Relaxed structures from a DFT study of Ga on Al's site near the interface of amorphous Al2O3 on amorphous InGaZnO4

They can include metastable forms and reference structures, such as a clean host or a free molecule. Learned potentials proposed many of the starting structures, and made any amorphous part.

A periodic cell (Al103Ga41In40O316Zn40), relaxed in HSE06:
540
Lattice="11 11 0 -11 11 0 0 0 25.6374" pbc="T T T"
O -3.422 9.463 0.217
O 7.576 9.459 0.218
O 0.262 9.904 0.225
O 0.266 20.9 0.22
Ga -2.692 3.751 0.296
Ga -2.699 14.747 0.3
In 2.585 3.948 0.481
In 2.585 14.953 0.483
O -5.299 7.195 0.641
O 5.696 7.188 0.633
Zn 6.915 11.224 0.649
Zn -4.09 11.226 0.65
Zn -7.454 11.547 0.67
Zn 3.54 11.548 0.663
In -1.594 9.07 1.044
In -1.593 20.068 1.042
Ga -5.312 5.31 1.062
O -2.015 5.325 1.07
In -0.044 6.129 1.146
In -7.421 7.517 1.063
In 3.576 7.516 1.056
O 1.39 7.708 1.11
Ga -5.316 16.305 1.065
O -2.025 16.322 1.078
In -0.051 17.127 1.148
O 1.389 18.703 1.113
O -5.163 14.221 1.168
O 5.835 14.222 1.167
O 3.833 5.395 1.277
O 3.836 16.397 1.281
O -1.915 2.683 1.607
Zn -0.006 2.881 1.609
O -7.66 9.806 1.579
O 3.338 9.81 1.576
O -7.942 13.212 1.636
O 3.052 13.211 1.631
O -1.919 13.679 1.61
Zn -0.009 13.881 1.613
O 0.39 0.95 1.714
O 0.387 11.951 1.721
Zn -9.539 9.64 1.814
Zn 1.461 9.641 1.816
O 0.919 4.469 2.183
O 0.917 15.47 2.183
O -5.191 11.285 2.319
O 5.815 11.283 2.32
O -1.344 7.528 2.515
O -2.195 10.556 2.482
O 8.806 10.558 2.472
O -1.343 18.528 2.517
Ga -5.186 13.106 2.564
Ga 5.816 13.105 2.56
O -4.619 5.568 2.85
Zn -2.559 5.796 2.921
O -4.624 16.564 2.853
Zn -2.56 16.794 2.933
O -6.708 7.7 3.071
O 4.293 7.699 3.062
Ga -0.631 11.285 3.082
Ga 10.371 11.285 3.073
Ga -8.151 13.02 3.434
Ga 2.847 13.021 3.429
Zn -2.142 2.858 3.515
O 0.41 9.717 3.484
In -6.729 9.878 3.46
In 4.271 9.876 3.456
Zn -2.145 13.853 3.517
O 0.412 20.719 3.483
O 1.067 6.71 3.703
O 1.07 17.713 3.705
O -3.833 13.046 3.813
O 7.169 13.049 3.808
Ga -0.252 7.969 3.945
O -6.395 13.662 3.88
O 4.604 13.662 3.872
Ga -0.25 18.971 3.944
Ga 1.356 4.867 3.965
Zn -6 15.671 3.982
Zn 4.998 15.672 3.968
Ga 1.355 15.87 3.963
In -3.619 10.904 4.129
In 7.378 10.905 4.118
O -8.095 11.345 4.122
O 2.907 11.347 4.12
O -1.701 4.553 4.256
Zn 2.885 7.112 4.258
In -4.988 7.329 4.283
In 6.013 7.327 4.276
O -1.697 15.545 4.262
Zn 2.887 18.113 4.269
O 1.646 3.003 4.366
O -4.974 9.386 4.404
O 6.025 9.384 4.402
O 1.646 14.004 4.365
O -0.88 1.45 4.471
O -0.882 12.45 4.481
O 3.215 5.177 4.565
O 3.215 16.177 4.56
O -3.112 6.91 5.008
Zn -9.389 10.177 5.029
Zn 1.611 10.178 5.024
O -3.11 17.897 4.998
O -8.029 8.828 5.128
O 2.972 8.828 5.114
O -2.256 10.075 5.506
O 8.743 10.068 5.489
Ga -5.3 13.401 5.506
Ga 5.7 13.405 5.498
O -4.826 15.201 5.527
O 6.168 15.207 5.516
Zn 0.133 2.959 5.675
O -0.378 8.114 5.737
Zn 0.13 13.961 5.673
O -0.378 19.114 5.737
O 0.859 4.912 5.886
In -2.763 5.015 5.944
O -4.435 11.87 5.936
O 6.57 11.877 5.929
O 0.86 15.914 5.883
In -2.756 16.003 5.953
O -5.948 6.844 6.121
O 5.059 6.842 6.115
In 2.787 4.039 6.38
In 2.79 15.039 6.37
In -1.23 11.543 6.486
In 9.77 11.537 6.466
In -2.35 8.234 6.569
O -6.864 13.325 6.588
O 4.138 13.326 6.581
In -2.355 19.226 6.553
Zn 0.277 6.546 6.715
O -10.181 10.736 6.723
O 0.824 10.744 6.717
Zn 0.278 17.547 6.716
In -7.131 8.305 6.934
In 3.87 8.302 6.92
O -1.268 2.593 7.022
O -1.268 13.604 7.034
Zn -8.261 11.945 7.121
Zn 2.74 11.946 7.107
O 1.49 2.535 7.189
O 1.494 13.542 7.189
O -6.851 10.4 7.3
O 4.154 10.398 7.284
Zn -5.372 5.404 7.381
O -1.612 6.312 7.363
Zn -5.363 16.403 7.379
O -1.611 17.313 7.362
O 1.735 7.709 7.596
O 1.728 18.702 7.616
In -4.626 10.824 7.673
In 6.371 10.818 7.656
O -3.576 4.438 7.771
O -3.941 8.82 7.812
O 7.063 8.817 7.801
O -3.566 15.439 7.787
Ga 0.82 9.317 7.912
Ga 0.823 20.317 7.925
O 3.998 4.501 8
O 3.988 15.499 7.999
O 8.439 11.421 8.129
O -2.558 11.429 8.151
In -2.907 13.564 8.512
In 8.085 13.555 8.479
O -0.866 9.072 8.645
O 6.084 12.892 8.65
Ga -6.58 13.724 8.557
Ga 4.417 13.725 8.555
O -4.912 12.893 8.652
O -0.86 20.071 8.668
In 0.248 3.02 8.823
In 0.248 14.026 8.815
Zn -2.451 5.514 9.002
O -6.801 8.334 9.027
O 4.201 8.335 9.014
Zn -2.437 16.519 9.01
O -7.662 12.176 9.125
O 3.341 12.173 9.109
Ga -7.111 10.23 9.192
Ga 3.891 10.231 9.175
O -5.08 6.116 9.277
O 5.92 6.121 9.274
O 1.981 9.781 9.34
O -9.021 9.778 9.355
O -0.03 1.101 9.572
O -1.578 3.783 9.608
Zn 2.27 7.624 9.564
In -4.705 8.143 9.646
In 6.299 8.146 9.638
O -0.027 12.101 9.555
O -1.555 14.799 9.635
Zn 2.258 18.598 9.582
O -5.297 10.388 9.787
O 5.705 10.382 9.771
O 1.715 3.906 9.966
In -1.627 10.93 9.985
In 9.374 10.906 9.952
O 1.666 14.906 10.021
Ga -1.014 7.913 10.139
Zn 1.677 11.521 10.143
O -2.666 7.053 10.225
Zn -9.329 11.513 10.164
O -2.667 18.063 10.227
Ga -1.008 18.911 10.164
Ga 4.708 5.298 10.366
O 0.5 6.949 10.361
O -6.467 14.44 10.371
O 4.517 14.443 10.371
Ga 4.707 16.3 10.376
O 0.491 17.93 10.406
Zn 6.141 12.229 10.547
Zn -4.857 12.245 10.556
O -2.904 12.506 10.591
O 8.093 12.47 10.582
O 3.223 6.44 10.756
O 3.228 17.437 10.771
Ga 2.876 3.024 11.175
Ga 2.869 14.033 11.192
O -1.258 9.374 11.308
O -1.247 20.383 11.321
In 1.247 5.359 11.541
In 1.189 16.328 11.614
In -1.825 2.828 11.705
O -8.811 12.427 11.733
O 2.184 12.426 11.72
In -1.802 13.844 11.742
O -7.62 9.37 11.872
O 3.386 9.364 11.861
O -5.545 5.935 12.033
O 5.443 5.939 12.027
Zn -3.446 6.266 11.977
Ga -6.774 7.525 11.992
Ga 4.231 7.524 11.987
O -5.108 8.491 11.956
O 5.897 8.492 11.955
Zn -3.454 17.271 11.973
O -0.027 3.689 12.077
O -5.738 12.218 12.242
O 5.266 12.212 12.236
O -0.055 14.695 12.268
O -2.843 4.518 12.422
Zn -6.005 10.334 12.421
Zn 4.996 10.331 12.421
O -2.884 15.516 12.4
O 2.851 4.274 12.492
O 2.846 15.274 12.516
O -0.844 1.165 12.847
O -0.863 12.089 12.803
Ga 0.984 1.29 13.106
Ga -1.21 8.94 13.108
Ga 0.959 12.274 13.075
Ga -1.206 19.931 13.116
O -2.705 7.756 13.213
O -2.702 18.754 13.214
Ga 2.292 9.119 13.347
Zn 4.353 4.902 13.442
O 0.547 8.297 13.435
Ga -8.711 9.119 13.359
Zn 4.355 15.909 13.448
O 0.548 19.283 13.443
O 3.274 7.354 13.52
O 3.278 18.359 13.53
O 0.582 5.662 13.568
Ga -5.061 13.039 13.702
Ga 5.939 13.031 13.699
O 0.593 16.616 13.655
Ga -4.316 8.432 13.771
Ga 6.69 8.436 13.77
O -3.21 13.182 13.787
O 7.789 13.187 13.799
Ga -0.012 3.993 13.904
O -9.459 10.762 13.95
O 1.552 10.759 13.935
O -5.124 14.842 14.023
O 5.872 14.834 14.01
Al -3.26 4.058 14.075
O -4.758 10.181 14.083
O 6.249 10.185 14.082
Al 0.063 14.998 14.056
Al -3.24 15.056 14.064
O 1.028 13.548 14.345
O 1.077 2.601 14.361
Al 0.655 6.982 14.643
O -1.515 9.929 14.604
O 9.487 9.935 14.6
Al 0.652 17.981 14.666
In -1.694 12.061 14.797
In 9.3 12.063 14.813
O -1.551 14.816 14.847
O -1.575 3.856 14.894
O -3.541 5.581 15.048
O -3.521 16.577 15.043
O -7.893 9.229 15.131
O 3.109 9.22 15.122
O -5.254 7.61 15.234
O 5.752 7.605 15.225
Al -7.35 7.506 15.344
Al 3.652 7.5 15.334
O 4.144 5.697 15.361
O -5.682 12.448 15.382
O 5.322 12.448 15.383
O 4.135 16.698 15.363
O -0.794 7.22 15.599
O -0.796 18.235 15.617
O 1.979 6.747 15.734
Al -9.049 10.439 15.694
Al 1.955 10.434 15.678
Al -4.818 10.927 15.681
Al 6.189 10.929 15.683
Al -5.155 16.68 15.831
O 1.981 17.77 15.757
O 3.082 3.41 15.882
Al -5.168 5.693 15.85
O 3.084 14.405 15.858
Al 1.401 2.539 16.134
Al 2.49 5.055 16.143
Al -2.353 6.473 16.062
Al -1.161 8.957 16.056
Al 1.415 13.527 16.096
O 0.676 15.268 16.125
Al 2.46 16.049 16.106
Al -2.359 17.489 16.069
Al -1.168 19.972 16.06
O -3.178 11.31 16.225
O 7.827 11.305 16.237
O -8.759 12.009 16.333
O 2.248 12 16.326
O -0.469 1.884 16.422
O 0.708 4.269 16.394
O -2.798 8.23 16.378
O 8.194 8.245 16.373
O 0.47 9.652 16.384
Al -6.395 13.754 16.434
Al 4.603 13.755 16.43
O 0.46 20.667 16.395
O -0.464 12.872 16.455
Al -1.161 3.572 16.702
Al -1.164 14.573 16.667
O -5.466 9.748 16.807
O 5.537 9.749 16.802
O -5.238 15.092 16.782
O 5.755 15.095 16.784
Al -4.478 8.216 16.941
Al 6.514 8.214 16.936
O -2.082 5.136 17.218
O -2.912 13.798 17.245
O -2.066 16.136 17.203
O -7.042 7.664 17.303
O 3.968 7.671 17.297
O 8.076 13.795 17.252
O -4.354 6.391 17.378
O -4.335 17.387 17.363
Al -3.713 4.305 17.637
Al -3.705 15.308 17.627
O -8.279 10.161 17.702
O 2.729 10.159 17.698
Al -3.096 12.145 17.779
Al 7.907 12.144 17.791
O 2.593 5.235 17.903
Al -6.812 9.31 17.853
Al 4.197 9.316 17.852
O -6.699 12.922 17.943
O 4.299 12.925 17.942
O 2.527 16.214 17.875
O 1.532 2.543 18.122
Al 0.985 9.575 18.097
O 1.54 13.576 18.074
Al 0.974 20.579 18.107
Al -8.365 12.049 18.168
Al 2.635 12.051 18.157
Al 2.733 17.878 18.345
Al 2.758 6.896 18.363
O -0.713 3.486 18.54
Al 1.123 4.328 18.507
O -0.679 14.507 18.503
O 1.382 7.944 18.578
O -0.805 9.086 18.575
Al 1.148 15.306 18.632
O 1.373 18.944 18.577
O -0.812 20.084 18.583
Al -0.104 1.793 18.728
O -4.262 8.493 18.721
O 6.735 8.489 18.718
O -4.507 11.531 18.655
O 6.49 11.529 18.658
Al -0.109 12.788 18.65
O 0.872 11.203 18.836
O -1.669 11.805 18.753
O 9.335 11.807 18.765
O 0.093 5.753 18.857
O -10.138 11.189 18.874
O 0.114 16.744 18.895
Al -3.796 17.778 19.147
Al -1.546 5.044 19.225
Al -3.799 6.779 19.154
Al -1.543 16.043 19.215
O -3.545 4.736 19.343
Al -0.31 7.43 19.28
O -3.536 15.735 19.333
O -2.06 17.825 19.333
Al -0.308 18.43 19.285
O -2.067 6.829 19.353
Al -5.878 12.5 19.48
Al 5.117 12.499 19.483
O -6.45 9.344 19.636
O 4.556 9.348 19.634
Al -1.517 10.298 19.658
Al 9.488 10.297 19.668
Al -4.618 9.963 19.796
Al 6.383 9.963 19.797
O -7.652 11.873 19.897
O 3.341 11.873 19.895
O 3.475 6.763 19.971
O 3.463 17.74 19.953
O 1.841 4.274 20.31
O 1.872 15.247 20.345
O -5.05 6.387 20.36
O 5.957 6.385 20.355
O 0.441 1.895 20.504
O -3.004 10.17 20.508
O 7.995 10.17 20.509
O 0.45 12.913 20.452
O -5.012 13.798 20.457
O 5.98 13.799 20.461
Al -6.152 7.763 20.743
Al 0.971 11.198 20.722
Al 4.858 7.765 20.752
O 2.055 9.754 20.848
Al -10.032 11.18 20.754
Al -4.849 15.619 20.787
Al 6.151 15.621 20.791
O -8.935 9.745 20.864
O -5.424 11.348 20.887
O 5.573 11.348 20.89
O -1.233 15.702 20.945
O -1.227 4.706 20.952
Al 2.94 5.469 21.035
O 0.112 7.461 21.003
Al 3.749 10.45 20.954
Al -7.246 10.458 20.953
O 0.105 18.463 21.01
O -0.56 10.374 21.088
Al 2.95 16.473 21.057
O -0.566 21.359 21.107
Al 1.308 3.032 21.45
O -4.799 8.785 21.456
O 6.209 8.781 21.457
Al 1.3 14.002 21.473
O 4.366 4.562 21.623
O 4.375 15.57 21.64
Al 0.071 5.771 21.811
Al 1.663 8.168 21.767
Al -4.401 12.661 21.814
Al 6.597 12.661 21.816
Al 0.058 16.771 21.81
Al 1.66 19.159 21.777
O -7.381 8.243 22.007
O 3.624 8.285 22.004
Al -3.408 9.618 22.133
Al 7.594 9.62 22.136
O 1.843 6.291 22.152
O -2.74 13.343 22.247
O 8.258 13.344 22.246
O 1.828 17.276 22.155
O -3.816 4.853 22.307
O -3.818 15.849 22.303
Al -2.132 4.199 22.39
Al -2.133 15.195 22.39
O 0.996 11.465 22.535
O -8.317 13.449 22.486
O 2.687 13.456 22.501
O 0.464 3.995 22.634
O -10.001 11.427 22.564
O 0.44 14.977 22.634
O -7.135 10.934 22.756
O 3.862 10.941 22.757
Al -0.395 10.237 22.87
Al -6.862 14.357 22.901
Al 4.143 14.36 22.912
Al -0.399 21.221 22.889
O -1.942 9.073 22.986
O 9.052 9.067 22.998
O -4.003 11.106 23.007
O 6.997 11.107 23.009
O -1.205 5.935 23.089
O -5.396 13.388 23.122
O 5.606 13.387 23.127
O -1.214 16.929 23.088
O 0.761 8.852 23.269
Al -8.534 11.853 23.306
Al 2.463 11.854 23.303
O 0.753 19.827 23.277
O -5.962 6.454 23.609
O 5.035 6.462 23.582
Al -6.848 7.918 23.632
Al 4.149 7.926 23.626
Al -4.418 5.759 23.711
Al -5.648 10.841 23.723
Al 5.35 10.842 23.723
Al -4.426 16.757 23.705
Al -1.713 7.459 23.753
Al -1.718 18.451 23.759
Al -2.306 12.718 23.862
Al 8.695 12.718 23.86
O -1.684 3.539 24.189
O -3.412 7.162 24.185
O -5.632 9.135 24.238
O 5.368 9.136 24.239
O -1.013 11.526 24.175
O 9.982 11.523 24.183
O -1.691 14.538 24.197
O -3.416 18.154 24.187
Al 0.102 3.928 24.318
Al 0.095 14.922 24.323
O -6.943 14.472 24.669
O 4.062 14.475 24.677
O 2.832 8.054 24.757
O 2.835 19.051 24.762
Al 1.042 8.392 25.002
O -8.855 11.537 24.966
O 2.135 11.53 24.96
Al -5.288 13.647 25.014
Al 5.714 13.644 25.018
Al 1.043 19.381 25.008
O -4.304 4.614 25.103
O -4.315 15.608 25.096
O 1.001 5.122 25.22
O -0.732 7.659 25.221
Al -4.441 8.217 25.181
Al 6.557 8.215 25.18
O -5.806 11.812 25.214
O 5.194 11.811 25.217
O -3.5 12.958 25.174
O 7.502 12.959 25.173
O 0.997 16.12 25.219
O -0.737 18.65 25.228
O 0.569 2.563 25.322
O 0.565 13.561 25.327
Al 0.432 0.735 25.483
Al 0.428 11.736 25.488
